Relaxed structures: Fm-3m Th(100) on Fd-3m C(100)

1 cell of Th(100) on 2 of C(100), with [01-1] along [001]; the film is strained by +0.2% and +0.2% in the plane and +0.6% along its normal. The learned potential PET-MAD placed the film on the substrate, for up to three pairs of terminations. DFT then relaxed up to 6 Å on each side of the interface, with the rest of the substrate held and the rest of the film rigid, and the same atoms of each slab alone.

The strained slab of Fm-3m Th(100) alone (Th5), relaxed in r2SCAN+rVV10:
5
Lattice="2.5165 2.5165 0 -2.5165 2.5165 0 0 0 22.4" pbc="T T F"
Th 0.002 0.19 6.401
Th 0.002 2.707 8.774
Th 0.002 0.188 11.209
Th 0.001 2.71 13.543
Th -0.006 0.198 15.851
